Relaxed structures: P21/c Co2Al9(001) on Fm-3m NdSe(100)

1 cell of Co2Al9(001) on 2 of NdSe(100), with [010] along [001]; the film is strained by −2.8% and −4.2% in the plane and +2.3% along its normal. The learned potential PET-MAD placed the film on the substrate, for up to three pairs of terminations. DFT then relaxed up to 6 Å on each side of the interface, with the rest of the substrate held and the rest of the film rigid, and the same atoms of each slab alone.

The interface (27 Al, 6 Co, 8 Nd and 8 Se atoms), relaxed in r2SCAN+rVV10:
49
Lattice="4.2116 4.2116 0 -4.2116 4.2116 0 0 0 38.4" pbc="T T F"
Se -0.001 0.007 7.453
Se -0.001 4.219 7.453
Nd -2.108 2.113 7.772
Nd 2.104 2.113 7.772
Nd -0.001 0.003 10.645
Nd -0.001 4.214 10.645
Se -2.106 2.109 10.685
Se 2.106 2.109 10.685
Nd 2.073 2.115 13.595
Nd 2.074 6.325 13.616
Se -0.036 4.218 13.754
Se 4.179 4.22 13.762
Se 2.048 2.127 16.489
Se 2.039 6.328 16.537
Nd -0.068 4.229 17.023
Nd 4.144 4.222 17.04
Co 2.002 2.132 18.83
Al -0.186 2.053 19.619
Al -2.068 4.177 19.631
Al 1.839 4.263 19.78
Al -0.106 6.491 19.846
Co 1.999 6.364 20.782
Al 2.032 2.16 21.649
Al -0.462 3.057 22.133
Al -2.922 3.821 22.185
Al 2.992 4.682 22.171
Al 0.476 5.54 22.497
Co 0.551 1.342 23.521
Al -1.521 4.883 24.15
Al 1.317 3.472 24.157
Al -1.551 2.117 24.411
Al -0.164 7.713 24.455
Co 0.533 5.564 25.05
Al 0.527 1.294 26.103
Al -0.356 3.791 26.409
Al 2.234 4.56 26.455
Al -1.161 6.271 26.467
Al -2.86 2.872 26.857
Co 1.343 2.814 27.809
Al -0.777 2.031 28.516
Al -2.195 4.872 28.534
Al 3.44 3.548 28.71
Al 0.543 4.9 28.674
Co 1.343 6.987 29.481
Al 1.337 2.752 30.24
Al -1.087 3.68 30.756
Al 2.262 5.227 30.788
Al -3.686 4.537 30.885
Al -0.393 6.155 30.92

The strained slab of P21/c Co2Al9(001) alone (27 Al and 6 Co atoms), relaxed in r2SCAN+rVV10:
33
Lattice="4.2116 4.2116 0 -4.2116 4.2116 0 0 0 25.6" pbc="T T F"
Co 1.828 2.18 7.004
Al -0.378 1.863 7.122
Al -2.12 4.193 7.178
Al 1.471 4.345 7.421
Al -0.216 6.662 7.477
Co 1.898 6.41 8.326
Al 1.979 2.195 9.347
Al -0.527 3.062 9.658
Al -2.997 3.833 9.797
Al 2.933 4.732 9.759
Al 0.426 5.53 10.091
Co 0.462 1.358 11.152
Al 1.239 3.489 11.726
Al -1.579 4.918 11.729
Al -1.628 2.147 11.992
Al -0.242 7.708 12.046
Co 0.484 5.559 12.647
Al 0.479 1.289 13.7
Al -0.405 3.786 14.007
Al 2.186 4.555 14.052
Al -1.209 6.266 14.064
Al 1.303 7.079 14.455
Co 1.295 2.809 15.407
Al -0.826 2.026 16.113
Al -2.244 4.867 16.132
Al 3.391 3.544 16.307
Al 0.495 4.895 16.271
Co 1.295 6.982 17.079
Al 1.288 2.748 17.837
Al -1.135 3.675 18.353
Al 2.214 5.222 18.386
Al -3.735 4.533 18.482
Al -0.441 6.15 18.517

The interface (27 Al, 6 Co, 8 Nd and 8 Se atoms), relaxed in r2SCAN+rVV10:
49
Lattice="4.2116 4.2116 0 -4.2116 4.2116 0 0 0 38.4" pbc="T T F"
Se -0.001 0.007 7.23
Se -0.001 4.219 7.23
Nd -2.108 2.113 7.548
Nd 2.104 2.113 7.548
Nd -0.001 0.003 10.422
Nd -0.001 4.214 10.422
Se -2.106 2.109 10.462
Se 2.106 2.109 10.462
Nd -2.103 2.105 13.434
Nd -2.102 6.315 13.434
Se -4.209 4.211 13.49
Se 0.005 4.209 13.51
Se -2.105 2.105 16.32
Se -2.094 6.304 16.326
Nd 0.016 4.199 16.975
Nd 0 8.419 17.462
Al -0.777 2.482 19.647
Al 1.742 3.348 19.679
Al -1.644 5.029 19.721
Al 0.909 5.867 19.738
Al 0.026 8.354 20.477
Co 0.065 4.151 21.304
Al 0.817 2.042 21.944
Al -2.027 3.378 21.972
Al 2.147 4.835 22.126
Al -0.645 6.237 22.127
Co -4.117 4.158 22.839
Al 0.153 4.153 23.833
Al -0.645 1.641 24.217
Al -2.369 5.032 24.222
Al 1.107 6.677 24.251
Al 2.8 3.328 24.577
Co -1.345 3.332 25.65
Al 0.818 2.627 26.23
Al -0.522 5.437 26.23
Al -3.415 4.107 26.521
Al 2.206 5.463 26.556
Co 2.899 3.297 27.107
Al -1.321 3.254 28.142
Al -2.153 5.741 28.447
Al 0.412 6.508 28.543
Al 1.225 3.993 28.577
Al -0.466 0.637 28.866
Co -0.49 4.748 29.903
Al -2.599 4.235 30.73
Al -0.146 2.642 30.77
Al -1.048 6.74 30.944
Al 1.486 5.212 31.033
Co 3.666 4.696 31.198

The strained slab of P21/c Co2Al9(001) alone (27 Al and 6 Co atoms), relaxed in r2SCAN+rVV10:
33
Lattice="4.2116 4.2116 0 -4.2116 4.2116 0 0 0 25.6" pbc="T T F"
Al -0.784 2.419 7.025
Al 1.831 3.303 7.118
Al -1.713 5.077 7.137
Al 0.989 5.958 7.207
Al 0.039 8.377 7.737
Co 0.061 4.171 8.448
Al 0.805 2.047 9.273
Al -2.032 3.375 9.282
Al 2.155 4.868 9.436
Al -0.701 6.254 9.429
Co -4.129 4.154 10.165
Al 0.138 4.163 11.116
Al -0.641 1.648 11.536
Al -2.378 5.028 11.53
Al 1.088 6.671 11.56
Al 2.788 3.343 11.883
Co -1.355 3.341 12.957
Al 0.808 2.637 13.537
Al -0.532 5.447 13.537
Al -3.425 4.116 13.828
Al 2.196 5.472 13.863
Co 2.889 3.307 14.414
Al -1.331 3.264 15.449
Al -2.163 5.75 15.754
Al 0.402 6.518 15.849
Al 1.216 4.002 15.884
Al -0.476 0.646 16.173
Co -0.499 4.757 17.21
Al -2.609 4.245 18.036
Al -0.155 2.652 18.077
Al 1.476 5.222 18.34
Al -1.058 6.75 18.251
Co 3.656 4.705 18.505
